Relaxed surfaces of Ga3Al4SbAs6 (C2)

Miller indices refer to the conventional cell with roughly a = 12.8 Å, b = 5.7 Å, c = 18.2 Å, beta = 98.1°. A slab's termination, or an adsorbate's site, needn't be the most stable one. Unless it was free, the lattice is the bulk crystal's, which may come from another functional.

A (211) slab (48 Al, 72 As, 36 Ga and 12 Sb atoms), relaxed in r2SCAN with the first 56 atoms held:
168
Lattice="17.2136 0 0 1.9257 18.9323 0 0 0 24.6622" pbc="T T F"
Ga 7.62 2.833 11.198
Sb 14.837 0.708 11.286
Ga 3.794 1.544 11.309
As 1.425 2.141 11.264
As 5.25 3.515 11.259
Al 11.448 4.132 11.262
As 9.073 4.823 11.263
Al 15.272 5.48 11.255
As 12.891 6.136 11.282
Al 1.901 6.815 11.267
As 16.729 7.468 11.28
Al 5.727 8.128 11.277
As 3.35 8.808 11.277
Ga 9.562 9.464 11.28
As 7.175 10.122 11.291
Al 13.392 10.797 11.277
As 11.009 11.461 11.288
Al 17.221 12.111 11.29
As 14.845 12.793 11.283
Al 3.829 13.439 11.28
As 1.451 14.106 11.304
Al 7.663 14.79 11.284
As 5.286 15.419 11.321
Ga 11.446 16.073 11.3
As 9.111 16.792 11.316
Ga 15.397 17.406 11.321
Sb 12.93 18.231 11.312
Ga 0.139 0.049 11.435
Ga 0.927 3.509 13.227
Sb 8.144 1.384 13.315
Ga 14.314 2.219 13.338
As 11.946 2.817 13.293
As 15.771 4.19 13.288
Al 4.755 4.808 13.291
As 2.38 5.499 13.292
Al 8.579 6.155 13.284
As 6.198 6.811 13.311
Al 12.421 7.49 13.296
As 10.036 8.144 13.309
Al 16.248 8.803 13.307
As 13.87 9.483 13.307
Ga 2.869 10.139 13.309
As 17.696 10.797 13.32
Al 6.699 11.473 13.306
As 4.316 12.137 13.317
Al 10.528 12.787 13.319
As 8.152 13.468 13.312
Al 14.35 14.114 13.309
As 11.972 14.781 13.333
Al 18.184 15.466 13.314
Ga 4.753 16.749 13.329
As 2.418 17.468 13.345
Sb 6.237 18.907 13.341
As 15.807 16.095 13.35
Ga 8.704 18.082 13.35
Ga 10.659 0.724 13.464
Sb 12.952 18.399 6.828
Sb 9.022 16.989 6.853
As 14.817 0.871 6.98
As 1.377 2.35 7.001
As 5.224 3.648 7.039
As 16.681 7.633 7.049
As 18.579 14.228 7.037
As 5.181 15.51 7.006
As 9.025 4.915 7.068
As 12.853 6.288 7.055
As 3.296 8.933 7.066
As 7.117 10.277 7.066
As 10.944 11.597 7.064
As 14.762 12.93 7.065
Ga 17.125 0.534 7.624
Ga 3.679 1.875 7.6
Al 7.502 3.139 7.714
Al 11.326 4.527 7.715
Al 15.152 5.871 7.703
Al 1.755 7.178 7.723
Ga 5.594 8.515 7.727
Al 9.414 9.848 7.734
Al 13.235 11.179 7.736
Al 17.05 12.488 7.716
Al 3.645 13.779 7.712
Ga 7.449 15.061 7.666
Ga 11.427 16.437 7.655
Ga 15.367 17.94 7.716
Ga 10.551 0.756 9.13
Ga 14.35 2.095 9.08
As 8.164 1.377 9.236
As 11.973 2.772 9.247
Al 0.939 3.43 9.173
As 15.776 4.112 9.247
Al 4.771 4.784 9.174
Al 8.605 6.1 9.182
Al 12.43 7.427 9.198
Ga 16.258 8.766 9.208
Al 2.867 10.087 9.204
Al 6.705 11.415 9.217
Al 10.529 12.751 9.199
Al 14.364 14.096 9.2
Ga 18.15 15.358 9.202
Ga 4.889 16.65 9.188
Sb 6.266 18.903 9.231
As 2.385 5.431 9.279
As 6.225 6.769 9.282
As 10.05 8.097 9.274
As 13.871 9.428 9.283
As 17.701 10.763 9.283
As 4.315 12.076 9.29
As 8.143 13.413 9.302
As 11.982 14.743 9.298
As 15.813 16.105 9.271
Sb 2.434 17.524 9.254
Ga 8.787 18.191 9.252
As 5.257 3.447 15.342
As 9.08 4.797 15.295
As 12.919 6.125 15.288
As 16.755 7.461 15.305
As 3.377 8.774 15.301
As 7.204 10.106 15.297
As 11.024 11.431 15.319
As 14.855 12.763 15.311
As 1.472 14.101 15.311
As 5.291 15.419 15.336
Sb 14.827 0.653 15.425
Sb 1.44 2.037 15.393
Ga 11.459 4.122 15.355
Al 15.305 5.473 15.375
Al 1.921 6.792 15.374
Al 5.758 8.112 15.39
Al 9.583 9.435 15.396
Ga 13.409 10.766 15.392
Al 17.24 12.097 15.393
Al 3.85 13.419 15.403
Al 7.676 14.753 15.393
Al 11.501 16.117 15.408
As 9.112 16.756 15.368
Ga 15.276 17.402 15.443
As 12.927 18.154 15.398
Ga 7.625 2.803 15.49
Ga 2.01 18.706 15.466
Ga 3.95 1.349 15.575
Ga 4.652 5.216 16.879
Al 8.485 6.542 16.853
Al 12.309 7.859 16.86
Al 16.13 9.198 16.869
Al 2.744 10.512 16.857
Ga 6.572 11.835 16.871
Al 10.396 13.187 16.86
Al 14.222 14.488 16.885
Al 18.041 15.811 16.901
Al 4.633 17.17 16.886
Ga 8.388 18.478 16.936
Ga 10.424 0.951 17.004
Ga 0.81 3.977 16.995
Ga 14.324 2.586 17.083
As 6.189 6.972 17.531
As 10.018 8.288 17.53
As 13.834 9.618 17.539
As 17.668 10.948 17.528
As 4.278 12.262 17.54
As 8.096 13.598 17.535
As 11.932 14.939 17.531
As 4.208 0 17.641
As 15.738 4.465 17.591
As 2.376 5.73 17.556
As 15.748 16.233 17.575
As 2.363 17.542 17.619
Sb 7.993 1.482 17.797
Sb 11.847 3.009 17.763

A (30-2) slab (48 Al, 72 As, 36 Ga and 12 Sb atoms), relaxed in r2SCAN:
168
Lattice="5.7398 0 0 0 56.8154 0 0 0 24.6778" pbc="T T F"
Sb 4.439 20.414 6.684
Sb 4.388 56.781 6.778
As 4.408 16.06 6.902
As 4.362 4.134 7.043
As 4.357 12.101 7.034
As 4.394 36.461 7.031
As 4.347 8.111 7.07
As 4.345 24.495 7.067
As 4.372 28.488 7.134
As 4.396 40.679 7.089
As 4.364 52.614 7.127
As 4.369 32.475 7.176
As 4.344 44.634 7.195
As 4.352 48.627 7.18
Ga 3.289 18.155 7.419
Ga 3.118 22.479 7.625
Ga 3.176 2.127 7.68
Al 3.177 14.119 7.674
Ga 3.344 38.569 7.687
Ga 3.171 54.635 7.707
Al 3.178 6.113 7.767
Ga 3.181 10.115 7.75
Al 3.184 26.488 7.794
Al 3.189 30.473 7.848
Al 3.203 34.491 7.835
Al 3.153 42.626 7.839
Al 3.179 46.636 7.882
Al 3.189 50.63 7.858
Ga 0.038 -0.001 9.069
Al 5.622 12.115 9.148
Ga 5.581 16.081 9.082
Sb 1.339 18.249 9.123
Ga 5.634 20.456 9.085
Al 5.595 4.085 9.171
Al 5.62 8.102 9.181
As 1.327 14.116 9.245
Al 5.601 24.441 9.184
Ga 5.642 36.403 9.167
Al 5.626 52.68 9.238
As 1.328 2.096 9.253
As 1.307 6.088 9.304
As 1.312 10.108 9.295
As 1.324 22.451 9.261
As 1.316 26.433 9.338
Ga 5.625 28.445 9.267
Al 5.618 32.442 9.292
Sb 1.342 38.583 9.345
Ga 5.548 40.707 9.28
Al 5.609 44.658 9.305
Al 5.611 48.661 9.295
As 1.327 54.701 9.275
As 1.326 30.445 9.404
As 1.346 34.42 9.407
As 1.312 42.66 9.427
As 1.308 46.66 9.421
As 1.313 50.669 9.39
As 4.229 20.392 11.141
Sb 4.247 0.026 11.22
As 4.208 4.113 11.248
As 4.213 8.125 11.237
As 4.213 12.138 11.206
As 4.23 16.14 11.159
Ga 2.974 18.269 11.2
Ga 2.704 2.145 11.312
Al 2.766 6.119 11.319
Al 2.765 10.131 11.303
Al 2.762 14.144 11.276
Al 2.752 22.377 11.281
As 4.214 24.38 11.252
As 4.215 28.401 11.326
As 4.225 52.646 11.301
Ga 2.8 54.657 11.274
Al 2.772 26.393 11.354
Al 2.773 30.407 11.423
As 4.225 32.407 11.368
Sb 4.255 36.498 11.408
As 4.217 40.688 11.393
As 4.214 44.651 11.37
Ga 2.77 46.662 11.439
As 4.212 48.672 11.358
Al 2.75 50.668 11.413
Ga 2.724 34.371 11.496
Ga 2.807 38.68 11.54
Al 2.745 42.664 11.459
Ga 5.677 16.104 13.138
Ga 5.64 8.122 13.239
Al 5.615 12.12 13.219
Ga 5.594 20.413 13.182
Al 5.62 4.116 13.265
As 1.342 6.112 13.319
As 1.344 10.133 13.307
As 1.347 14.096 13.285
Sb 1.386 18.286 13.27
As 1.355 22.377 13.309
Al 5.643 24.377 13.255
Al 5.642 28.391 13.324
Ga 5.67 0.127 13.404
As 1.356 2.138 13.377
As 1.345 26.383 13.351
As 1.344 30.404 13.425
Al 5.621 32.407 13.397
Al 5.631 40.64 13.402
Al 5.635 44.653 13.375
As 1.343 46.659 13.441
Al 5.635 48.665 13.359
As 1.338 50.67 13.43
Ga 5.573 52.639 13.365
As 1.359 34.392 13.537
Ga 0.104 36.515 13.478
As 1.36 38.644 13.518
As 1.343 42.645 13.472
Sb 1.378 54.758 13.458
As 4.183 4.115 15.287
As 4.177 8.124 15.257
As 4.182 12.124 15.251
Sb 4.212 16.201 15.332
As 4.216 20.363 15.271
As 4.196 24.339 15.273
As 4.186 28.351 15.339
As 4.197 0.083 15.403
Al 2.756 2.104 15.439
Al 2.741 6.123 15.383
Al 2.739 10.126 15.373
Ga 2.678 14.077 15.398
Al 2.748 22.342 15.386
Ga 2.755 26.339 15.411
As 4.194 32.333 15.416
As 4.196 40.668 15.433
As 4.181 44.676 15.383
As 4.177 48.696 15.374
As 4.198 52.688 15.425
Ga 2.772 18.381 15.511
Al 2.731 30.343 15.494
Al 2.752 42.669 15.53
Al 2.75 46.682 15.497
Al 2.726 50.699 15.507
Ga 2.764 34.328 15.593
Sb 4.209 36.535 15.554
Ga 2.711 38.703 15.596
Ga 2.908 54.785 15.609
Al 0.32 4.154 16.82
Al 0.309 8.148 16.795
Al 0.283 12.158 16.839
Al 0.333 20.293 16.843
Al 0.319 24.311 16.83
Al 0.314 28.296 16.884
Ga 0.311 44.669 16.928
Al 0.308 48.671 16.911
Ga 0.301 0.149 16.971
Ga 0.474 16.215 16.991
Al 0.307 40.665 17.004
Ga 0.306 52.657 16.998
Ga 0.248 32.305 17.053
Ga 0.419 36.629 17.259
As 1.482 6.157 17.497
As 1.474 10.15 17.482
As 1.5 22.309 17.502
As 1.502 26.296 17.543
As 1.494 2.17 17.551
As 1.526 14.105 17.588
As 1.524 18.323 17.647
As 1.475 30.289 17.611
As 1.487 42.683 17.644
As 1.477 46.673 17.608
As 1.492 50.65 17.635
As 1.538 38.724 17.776
Sb 1.518 54.818 17.9
Sb 1.569 34.37 17.994

A (211) slab (48 Al, 72 As, 36 Ga and 12 Sb atoms), relaxed in r2SCAN with the first 84 atoms held:
168
Lattice="17.2136 0 0 1.9257 18.9323 0 0 0 26.3405" pbc="T T F"
Sb 1.452 2.059 11.049
As 5.253 3.492 11.027
Ga 11.448 4.184 10.961
As 9.078 4.865 11.022
Al 15.276 5.483 11.025
As 12.901 6.174 11.026
Al 1.886 6.831 11.018
As 16.719 7.487 11.045
Al 5.728 8.166 11.03
As 3.344 8.819 11.043
Al 9.555 9.479 11.041
As 7.177 10.159 11.041
Ga 13.39 10.814 11.043
Al 17.22 12.148 11.04
As 1.459 14.143 11.046
Al 7.657 14.79 11.043
Al 11.491 16.141 11.048
Sb 14.832 0.65 11.075
Ga 7.621 2.895 11.072
As 11.003 11.473 11.054
As 14.836 12.812 11.051
Al 3.835 13.462 11.053
As 5.279 15.457 11.067
As 9.114 16.77 11.084
Ga 15.274 17.424 11.064
As 12.939 18.143 11.079
Ga 2.011 18.757 11.084
Ga 3.966 1.4 11.198
Ga 4.755 4.859 12.99
Al 12.406 7.506 13.047
Ga 10.606 0.5 13.113
Sb 8.139 1.325 13.104
Sb 11.972 2.735 13.079
Ga 0.929 3.57 13.102
As 15.774 4.168 13.057
As 2.385 5.541 13.051
Al 8.583 6.158 13.054
As 6.208 6.85 13.055
As 10.026 8.162 13.074
Al 16.249 8.841 13.059
As 13.864 9.494 13.072
Al 2.862 10.154 13.07
As 17.698 10.834 13.07
Ga 6.697 11.49 13.072
As 4.31 12.148 13.083
Al 10.527 12.824 13.069
As 8.143 13.487 13.08
Al 14.356 14.137 13.082
As 11.98 14.819 13.075
Al 18.178 15.465 13.072
As 15.799 16.132 13.096
Al 4.798 16.816 13.077
As 2.421 17.445 13.113
Ga 8.581 18.099 13.093
As 6.246 18.818 13.108
Ga 14.487 2.075 13.227
Ga 15.276 5.535 15.019
As 14.841 0.561 15.137
Ga 3.913 1.176 15.142
Sb 1.446 2.001 15.133
Sb 5.279 3.41 15.108
Ga 11.449 4.246 15.131
As 9.081 4.843 15.086
As 12.906 6.216 15.08
Al 1.89 6.834 15.083
As 16.729 7.525 15.084
Al 5.714 8.181 15.076
As 3.333 8.838 15.104
Al 9.556 9.516 15.088
As 7.171 10.17 15.101
Al 13.382 10.829 15.099
As 11.005 11.509 15.099
Ga 17.218 12.165 15.101
As 14.831 12.823 15.112
Al 3.834 13.499 15.098
As 1.451 14.163 15.109
Al 7.663 14.813 15.111
As 5.287 15.494 15.104
Al 11.485 16.14 15.102
As 9.106 16.808 15.125
Al 15.319 17.492 15.106
As 12.942 18.121 15.142
Ga 19.102 18.775 15.122
Ga 7.794 2.751 15.256
Ga 1.384 1.131 7.974
Sb 8.136 1.621 8.707
Sb 4.22 0.152 8.763
As 11.907 2.944 8.835
As 15.681 4.388 8.811
As 2.327 5.712 8.834
As 15.668 16.333 8.84
As 6.137 7.014 8.87
As 9.974 8.371 8.861
As 13.799 9.704 8.851
As 17.628 11.011 8.877
As 4.236 12.35 8.878
As 8.068 13.67 8.878
As 11.881 15.002 8.881
As 2.362 17.569 8.892
Ga 0.784 3.926 9.33
Ga 14.212 2.587 9.442
Al 4.613 5.245 9.481
Al 8.441 6.617 9.487
Al 12.274 7.935 9.488
Al 16.085 9.246 9.506
Ga 2.712 10.578 9.508
Al 6.538 11.913 9.516
Al 10.363 13.231 9.524
Al 14.168 14.546 9.508
Al 17.916 15.848 9.505
Ga 4.64 17.115 9.494
Ga 8.636 18.545 9.498
Ga 10.549 1.074 9.56
As 8.1 1.18 17.137
As 2.404 5.471 17.128
As 6.32 6.775 17.113
As 10.103 8.136 17.071
As 13.894 9.476 17.06
As 17.739 10.808 17.083
As 4.351 12.137 17.084
As 8.167 13.46 17.106
As 11.992 14.799 17.103
As 15.815 16.139 17.108
As 2.419 17.458 17.131
Ga 10.477 0.556 17.185
Sb 15.752 4.161 17.244
Ga 8.753 6.057 17.194
Al 16.273 8.831 17.175
Al 2.905 10.145 17.189
Al 6.731 11.462 17.195
Ga 10.556 12.794 17.194
Al 14.376 14.126 17.191
Al 18.19 15.458 17.199
Al 4.801 16.792 17.191
Al 8.608 18.121 17.196
As 6.237 18.789 17.163
Ga 14.34 1.938 17.327
Ga 4.786 4.838 17.297
Al 12.498 7.432 17.266
Sb 11.712 2.883 17.357
Ga 1.038 3.4 17.357
Al 5.665 8.547 18.624
Al 9.48 9.862 18.637
Al 13.286 11.184 18.65
Al 17.092 12.537 18.644
Al 17.066 0.319 18.658
Ga 3.671 1.615 18.742
Ga 7.71 2.974 18.723
Ga 1.784 7.255 18.657
Ga 3.708 13.866 18.655
Al 7.539 15.212 18.653
Al 11.369 16.547 18.665
Al 15.173 17.881 18.677
Ga 15.029 6.152 18.859
Sb 9.911 4.413 19.086
As 3.37 8.98 19.297
As 7.185 10.301 19.31
As 10.991 11.634 19.321
As 14.805 12.962 19.315
As 18.628 14.291 19.324
As 5.235 15.626 19.319
As 9.069 16.964 19.321
As 12.88 18.303 19.332
As 14.785 0.677 19.4
As 1.392 2.058 19.408
As 12.777 6.369 19.371
As 16.753 7.802 19.351
Sb 5.269 3.526 19.582

A (11-3) slab (24 Al, 36 As, 18 Ga and 6 Sb atoms), relaxed in r2SCAN with the first 28 atoms held:
84
Lattice="7.0263 0 0 -2.3369 23.1955 0 0 0 24.6786" pbc="T T F"
Ga 3.421 10.081 11.197
As 3.49 12.531 11.216
Al 1.155 13.301 11.233
Al 1.193 3.248 11.348
Sb 5.847 9.149 11.299
As 1.148 15.77 11.261
Al -1.179 16.604 11.257
As -1.172 19.068 11.289
Ga 3.514 19.878 11.298
As 3.522 22.344 11.324
Al 1.184 23.149 11.336
As 3.522 2.415 11.365
As 1.179 5.718 11.385
Ga 5.905 6.536 11.468
Ga 4.706 13.344 13.202
As -0.023 12.515 13.258
As 4.668 15.808 13.266
Al 2.331 16.61 13.259
As 2.331 19.075 13.307
Al -0.006 19.887 13.31
As -0.002 22.351 13.343
Al -2.332 23.179 13.337
As 0.017 2.451 13.368
Al 4.705 3.245 13.369
As 4.692 5.703 13.428
Ga 2.351 6.481 13.389
Sb 2.324 9.099 13.364
Ga -0.092 10.064 13.481
Sb 1.369 5.877 6.846
As 5.954 9.319 6.949
As 3.59 12.547 7.046
As 3.642 2.436 7.085
As 1.287 15.876 7.065
As -1.04 19.149 7.098
As 3.655 22.407 7.127
Ga 6.14 6.979 7.547
Ga 1.496 3.389 7.716
Al 3.83 10.221 7.69
Al 1.495 13.553 7.722
Ga -0.835 16.829 7.739
Al 3.856 0.14 7.78
Al 3.865 20.097 7.787
Ga -0.004 10.001 9.075
Al 4.64 13.284 9.143
Ga 4.65 3.123 9.239
As 2.284 9.136 9.209
As -0.05 12.47 9.235
Al 2.312 16.567 9.201
Al -0.02 19.855 9.232
Sb 4.659 5.753 9.298
Ga 2.195 6.645 9.293
As 4.649 15.75 9.268
As 2.312 19.029 9.302
As -0.015 22.312 9.341
Al 4.673 23.122 9.252
As -0.004 2.39 9.351
As 1.109 15.812 15.264
As -1.231 19.075 15.291
As 3.475 22.349 15.326
As 3.478 2.428 15.359
As 1.136 5.704 15.397
Sb 3.486 12.451 15.364
Ga 1.021 13.347 15.36
Al -1.227 16.612 15.352
Al 3.46 19.886 15.377
Ga 1.134 23.154 15.415
Al 1.139 3.236 15.456
Al 5.836 6.559 15.473
As 5.848 9.051 15.464
Ga 3.527 9.831 15.613
Ga 2.633 16.878 16.822
Al 0.294 20.14 16.839
Al 0.311 0.209 16.882
Al 5.02 3.501 16.891
Al 2.678 6.776 16.936
Ga 0.358 10.067 17.044
Ga 4.986 13.68 17.071
As 4.79 16.035 17.536
As 2.419 19.187 17.498
As 0.097 22.444 17.545
As 0.098 2.515 17.567
As 4.803 5.813 17.581
As 2.463 9.065 17.71
Sb 0.212 12.595 17.81

A (104) slab (48 Al, 72 As, 36 Ga and 12 Sb atoms), relaxed in r2SCAN with the first 56 atoms held:
168
Lattice="5.7398 0 0 0 56.7765 0 0 0 24.7146" pbc="T T F"
Ga 0.039 4.185 11.201
As 4.308 6.135 11.239
Ga 5.685 8.153 11.198
As 4.308 10.2 11.22
Ga 0.208 0 11.343
Sb 4.321 2.033 11.312
Al 5.719 12.212 11.274
As 4.299 14.237 11.259
Al 5.711 16.264 11.275
As 4.297 18.289 11.303
Al 5.726 20.305 11.292
As 4.299 22.324 11.316
Al 5.725 24.346 11.33
As 4.299 26.367 11.323
Ga 5.729 28.388 11.343
As 4.299 30.41 11.362
Al 5.725 32.43 11.356
As 4.299 34.452 11.37
Al 5.726 36.471 11.394
As 4.297 38.488 11.382
Al 5.711 40.512 11.41
As 4.299 42.539 11.427
Al 5.719 44.564 11.411
As 4.308 50.641 11.446
Sb 4.321 54.743 11.374
As 4.308 46.577 11.466
Ga 5.685 48.623 11.487
Ga 0.039 52.592 11.484
Ga 2.908 10.269 13.23
Ga 2.815 14.237 13.227
As 1.438 16.284 13.249
Sb 1.451 8.117 13.341
As 1.438 12.219 13.268
Al 2.849 18.296 13.303
As 1.429 20.321 13.288
Al 2.841 22.348 13.304
As 1.427 24.373 13.332
Al 2.857 26.389 13.321
As 1.429 28.408 13.345
Sb 1.451 4.051 13.403
Ga 3.078 6.084 13.372
Al 2.855 30.43 13.359
As 1.429 32.451 13.353
Ga 2.859 34.472 13.372
As 1.429 36.494 13.391
Al 2.855 38.514 13.385
As 1.429 40.536 13.399
Al 2.857 42.555 13.423
As 1.427 44.572 13.411
Al 2.841 46.596 13.439
Al 2.849 50.648 13.441
Ga 2.908 1.899 13.513
As 1.429 48.623 13.456
As 1.438 52.661 13.495
Ga 2.815 54.707 13.516
As 1.438 56.725 13.475
Sb 4.101 46.558 6.898
As 4.152 54.847 6.941
As 4.173 2.098 7.008
Sb 4.122 42.441 6.973
As 4.087 50.747 6.985
As 4.168 6.166 7.078
As 4.175 10.211 7.073
As 4.171 14.256 7.08
As 4.163 18.291 7.11
As 4.151 22.33 7.115
As 4.165 26.359 7.147
As 4.158 30.378 7.173
As 4.154 34.386 7.19
As 4.162 38.367 7.197
Ga 5.32 48.768 7.58
Ga 5.252 52.777 7.585
Al 5.321 0.065 7.688
Al 5.316 4.127 7.705
Al 5.334 8.185 7.731
Ga 5.503 44.527 7.73
Al 5.328 12.231 7.757
Ga 5.337 16.273 7.76
Al 5.328 20.316 7.774
Al 5.328 24.338 7.795
Al 5.328 28.367 7.83
Ga 5.392 40.338 7.836
Al 5.327 32.378 7.853
Ga 5.332 36.374 7.878
Ga 2.856 2.076 9.099
Ga 2.948 54.878 9.099
As 1.469 0.056 9.227
As 1.48 4.128 9.197
Al 2.892 6.148 9.179
As 1.48 8.179 9.242
Al 2.891 10.21 9.174
Al 2.9 14.25 9.195
Al 2.902 18.293 9.233
Ga 2.898 22.332 9.25
As 1.469 12.232 9.288
As 1.471 16.27 9.304
As 1.466 20.308 9.304
As 1.46 24.346 9.335
Al 2.901 26.36 9.26
As 1.471 28.376 9.35
Al 2.905 30.389 9.294
Al 2.894 34.418 9.311
Al 2.902 38.441 9.323
Ga 2.98 46.461 9.342
Sb 1.476 48.614 9.346
Ga 3.099 50.668 9.264
Sb 1.477 52.723 9.285
As 1.467 32.402 9.373
As 1.465 36.429 9.41
As 1.464 40.446 9.438
Ga 2.886 42.477 9.354
As 1.475 44.503 9.443
As 4.344 18.357 15.272
As 4.334 22.414 15.277
As 4.335 26.432 15.304
As 4.337 30.458 15.341
Sb 4.347 10.138 15.43
Sb 4.346 14.247 15.368
Ga 0.11 16.399 15.372
Ga 0.016 20.383 15.36
Al 0.032 24.42 15.391
Al 0.024 28.442 15.404
Al 0.035 32.471 15.421
As 4.341 34.484 15.365
As 4.33 38.514 15.38
As 4.336 42.552 15.411
As 4.341 46.591 15.411
As 4.339 50.629 15.426
As 4.35 1.956 15.518
As 4.339 6.028 15.488
Ga 0.229 12.192 15.451
Al 0.031 36.5 15.454
Ga 0.028 40.529 15.465
Al 0.032 44.567 15.482
Al 0.03 48.61 15.52
Al 0.022 52.651 15.541
As 4.349 54.682 15.473
Al 0.022 56.713 15.536
Ga 5.726 4.008 15.615
Ga 0.078 7.983 15.615
Ga 2.463 26.487 16.836
Ga 2.522 22.522 16.878
Al 2.457 30.483 16.861
Al 2.458 34.493 16.885
Al 2.458 38.523 16.919
Al 2.458 42.544 16.941
Al 2.446 1.957 17.01
Al 2.451 6.019 17.026
Ga 2.634 18.333 16.985
Ga 2.468 46.587 16.955
Al 2.459 50.629 16.957
Al 2.464 54.675 16.984
Ga 2.382 10.084 17.13
Ga 2.45 14.093 17.135
As 1.292 24.493 17.517
As 1.284 28.474 17.524
As 1.288 32.483 17.541
As 1.296 36.501 17.568
As 1.281 40.53 17.599
As 1.293 44.57 17.605
As 1.301 48.605 17.635
As 1.305 52.649 17.642
As 1.298 56.695 17.637
As 1.303 3.986 17.706
As 1.217 12.114 17.729
Sb 1.252 20.419 17.741
As 1.282 8.014 17.773
Sb 1.232 16.302 17.817

A (20-1) slab (32 Al, 48 As, 24 Ga and 8 Sb atoms), relaxed in r2SCAN:
112
Lattice="5.7398 0 0 0 36.7471 0 0 0 26.8205" pbc="T T F"
As 1.617 6.615 7.108
As 1.659 2.583 7.574
As 4.141 21.186 7.716
Sb 4.187 16.91 7.789
Sb 1.718 35.127 7.785
Ga 0.892 8.873 7.91
As 3.49 25.578 7.926
Al 0.488 4.692 8.012
Ga 0.493 0.654 8.431
As 4.089 12.662 8.377
Al 2.916 23.193 8.368
Ga 2.97 19.164 8.488
As 1.767 31 8.53
Ga 2.97 14.764 8.815
Al 2.67 10.663 8.905
Ga 0.521 33.071 8.919
As 4.34 8.798 9.005
Al 2.961 6.757 9.143
As 1.609 26.763 9.315
Al 0.627 29.072 9.386
As 4.34 4.735 9.546
Al 5.386 25.202 9.621
Al 2.904 2.733 9.686
As 1.032 23.158 9.839
Al 5.377 21.135 9.856
As 4.38 0.748 10.005
Ga 5.59 17.062 10.063
As 1.136 19.185 10.084
Ga 3.115 35.373 10.055
As 1.106 14.943 10.378
Al 5.382 12.892 10.489
As 4.419 33.274 10.479
Al 3.022 31.22 10.653
As 1.224 11.008 10.887
As 4.448 29.177 10.963
Al 5.63 8.971 11.078
As 1.444 6.988 11.17
Al 2.89 27.233 11.394
Al 0.055 4.987 11.523
As 4.208 25.262 11.736
As 1.508 2.981 11.764
Al 2.624 23.335 11.805
As 4.035 21.33 11.924
Ga 0.027 1.027 12.036
Ga 2.515 19.383 12.15
Sb 4.059 17.27 12.214
Sb 1.588 35.654 12.197
Ga 2.568 15.11 12.394
Ga 0.168 33.459 12.468
As 4.054 13.147 12.604
As 1.581 31.438 12.698
Al 2.61 11.194 12.88
As 4.135 9.217 13.012
Al 0.056 29.516 13.053
Ga 2.826 7.18 13.16
As 1.433 27.515 13.337
As 4.303 5.189 13.483
Ga 5.696 25.524 13.661
Al 2.926 3.188 13.767
As 1.265 23.487 13.808
Al 5.48 21.51 13.941
As 4.451 1.266 14.123
As 1.185 19.557 14.217
Ga 5.438 17.594 14.427
Ga 3.038 35.992 14.353
Sb 1.189 15.434 14.607
Sb 4.458 33.798 14.624
Ga 5.385 13.321 14.671
Ga 2.897 31.677 14.784
As 1.165 11.374 14.897
Al 5.494 9.369 15.015
As 1.338 7.442 15.085
As 4.378 29.723 15.056
Al 2.925 27.717 15.297
Al 0.021 5.471 15.426
Al 2.761 23.733 15.743
As 4.314 25.716 15.65
As 1.579 3.527 15.858
As 4.094 21.696 15.934
Al 0.152 1.484 16.168
Al 2.512 19.812 16.331
As 1.549 36.177 16.341
As 3.976 17.761 16.442
As 4.006 13.519 16.737
Ga 2.72 15.642 16.758
As 1.51 31.956 16.816
Ga 0.245 34.078 16.766
As 3.902 9.546 16.981
Al 2.507 11.569 16.965
Al 0.034 29.971 17.134
Al 2.517 7.502 17.199
As 1.471 27.969 17.274
Al 3.496 3.632 17.434
As 4.479 5.941 17.506
Al 0.091 25.947 17.678
As 1.47 23.906 17.815
Al 5.54 22.041 17.916
Ga 3.391 36.38 17.901
Ga 0.1 17.94 18.005
As 4.637 1.704 18.291
Ga 0.1 13.54 18.332
As 1.219 20.042 18.444
Ga 3.363 32.05 18.389
Al 0.046 9.512 18.453
Al 3.358 28.012 18.809
As 0.62 7.126 18.895
Ga 3.762 23.832 18.91
Sb 1.318 15.794 19.031
Sb 4.588 34.324 19.035
As 1.271 11.518 19.104
As 4.529 30.121 19.246
As 4.487 26.089 19.712
